Relaxed surfaces of TbScSe2 (P-3m1)

Miller indices refer to the conventional cell with roughly a = 3.9 Å, c = 6.8 Å. A slab's termination, or an adsorbate's site, needn't be the most stable one. Unless it was free, the lattice is the bulk crystal's, which may come from another functional.

A (10-10) slab (5 Sc, 10 Se and 5 Tb atoms), relaxed in r2SCAN:
20
Lattice="3.8779 0 0 0 6.9174 0 0 0 31.0522" pbc="T T F"
Se 0 5.019 7.715
Sc 1.939 3.531 8.921
Tb 1.939 6.792 8.861
Se 0 1.805 9.871
Se 1.939 5.086 11.093
Sc 0 3.432 12.13
Tb 0 0.017 12.164
Se 1.939 1.852 13.29
Se 0 5.066 14.403
Tb 1.939 0 15.526
Sc 1.939 3.459 15.526
Se 0 1.851 16.649
Se 1.939 5.066 17.762
Sc 0 3.486 18.922
Tb 0 6.9 18.888
Se 1.939 1.832 19.959
Se 0 5.112 21.181
Sc 1.939 3.386 22.131
Tb 1.939 0.126 22.192
Se 0 1.899 23.337

A (10-11) slab (10 Sc, 20 Se and 10 Tb atoms), relaxed in r2SCAN:
40
Lattice="3.8779 0 0 0 15.379 0 0 0 30.4855" pbc="T T F"
Tb 0 15.189 7.866
Se 0 12.585 8.823
Se 1.939 5.001 8.886
Sc 0 3.185 9.356
Sc 1.939 10.697 9.388
Se 1.939 1.219 9.505
Se 0 8.882 9.451
Tb 0 6.238 10.608
Tb 1.939 13.914 10.63
Se 0 3.64 11.979
Se 1.939 11.285 11.952
Sc 1.939 1.675 12.202
Sc 0 9.309 12.179
Se 1.939 7.365 12.494
Se 0 15.098 12.509
Tb 0 12.467 13.725
Tb 1.939 4.766 13.783
Se 1.939 2.109 14.949
Se 0 9.798 14.906
Sc 0 0.178 15.243
Sc 1.939 7.867 15.243
Se 1.939 13.626 15.536
Se 0 5.937 15.579
Tb 1.939 10.969 16.702
Tb 0 3.268 16.761
Se 0 0.637 17.976
Se 1.939 8.37 17.991
Sc 0 6.426 18.306
Sc 1.939 14.06 18.283
Se 1.939 4.45 18.533
Se 0 12.095 18.506
Tb 1.939 1.821 19.856
Tb 0 9.497 19.877
Se 0 6.853 21.035
Se 1.939 14.516 20.98
Sc 1.939 5.038 21.098
Sc 0 12.55 21.13
Se 1.939 10.734 21.599
Se 0 3.15 21.663
Tb 0 0.546 22.619

A (20-21) slab (14 Sc, 28 Se and 14 Tb atoms), relaxed in r2SCAN:
56
Lattice="3.8779 0 0 0 28.4731 0 0 0 26.8024" pbc="T T F"
Se 0 19.303 7.804
Se 1.939 5.26 7.854
Tb 0 28.388 7.906
Sc 0 3.544 8.678
Sc 1.939 17.567 8.71
Se 1.939 1.665 9.201
Se 0 15.794 9.184
Tb 1.939 20.776 9.273
Se 0 25.969 9.279
Tb 0 6.687 9.378
Se 1.939 11.813 9.453
Sc 1.939 24.26 10.166
Sc 0 10.12 10.28
Se 0 22.411 10.741
Tb 0 13.424 10.823
Tb 1.939 27.681 10.784
Se 1.939 8.233 10.902
Se 1.939 18.64 11.128
Se 0 4.5 11.185
Sc 1.939 2.621 11.785
Sc 0 16.774 11.78
Se 0 0.754 12.398
Se 1.939 14.935 12.44
Tb 0 20.174 12.561
Se 1.939 25.327 12.588
Tb 1.939 5.964 12.723
Se 0 11.15 12.734
Sc 0 23.499 13.332
Sc 1.939 9.32 13.47
Se 1.939 21.668 14.068
Tb 0 26.855 14.079
Se 0 7.492 14.214
Tb 1.939 12.645 14.241
Se 1.939 3.591 14.405
Se 0 17.884 14.362
Sc 0 1.724 15.018
Sc 1.939 16.045 15.022
Se 1.939 28.318 15.617
Se 0 14.179 15.675
Se 0 24.585 15.9
Tb 0 5.137 16.018
Tb 1.939 19.395 15.98
Se 1.939 10.407 16.062
Sc 1.939 22.699 16.522
Sc 0 8.559 16.636
Se 0 21.005 17.349
Tb 1.939 26.132 17.425
Se 1.939 6.849 17.523
Tb 0 12.043 17.529
Se 0 2.68 17.602
Se 1.939 17.025 17.618
Sc 1.939 0.802 18.125
Sc 0 15.252 18.093
Tb 1.939 4.431 18.896
Se 0 27.558 18.949
Se 1.939 13.515 18.998

A (01-11) slab (10 Sc, 20 Se and 10 Tb atoms), relaxed in r2SCAN:
40
Lattice="7.7557 0 0 -1.9389 7.6895 0 0 0 30.4855" pbc="T T F"
Sc 0.006 3.021 8.159
Se 0.018 5.514 8.889
Se 3.866 5.499 8.951
Tb 5.796 7.567 9.246
Tb 1.964 7.576 9.308
Se 1.988 2.017 9.394
Se 5.773 2.021 9.403
Sc 1.956 4.523 10.648
Sc 5.803 4.528 10.629
Se 1.936 6.959 12.018
Se 5.819 6.983 12.01
Tb 1.942 1.439 12.214
Tb 5.812 1.434 12.221
Se -0.006 3.601 12.405
Se 3.884 3.603 12.422
Sc 0.004 6.028 13.723
Sc 3.874 6.025 13.716
Se 1.939 0.785 15.044
Se 5.818 0.778 15.052
Tb 0 2.933 15.23
Tb 3.878 2.934 15.255
Se 1.939 5.082 15.442
Se 5.816 5.089 15.434
Sc 1.935 7.528 16.762
Sc 5.82 7.531 16.77
Se -0.007 2.264 18.063
Se 3.884 2.266 18.081
Tb 1.936 4.428 18.271
Tb 5.821 4.433 18.265
Se 0.003 6.597 18.468
Se 3.875 6.574 18.476
Sc 1.921 1.344 19.838
Sc 5.831 1.338 19.857
Se 1.89 3.85 21.092
Se 5.86 3.846 21.082
Tb -0.025 5.981 21.178
Tb 3.898 5.989 21.24
Se 0.012 0.368 21.534
Se 3.859 0.353 21.596
Sc 3.872 2.846 22.326
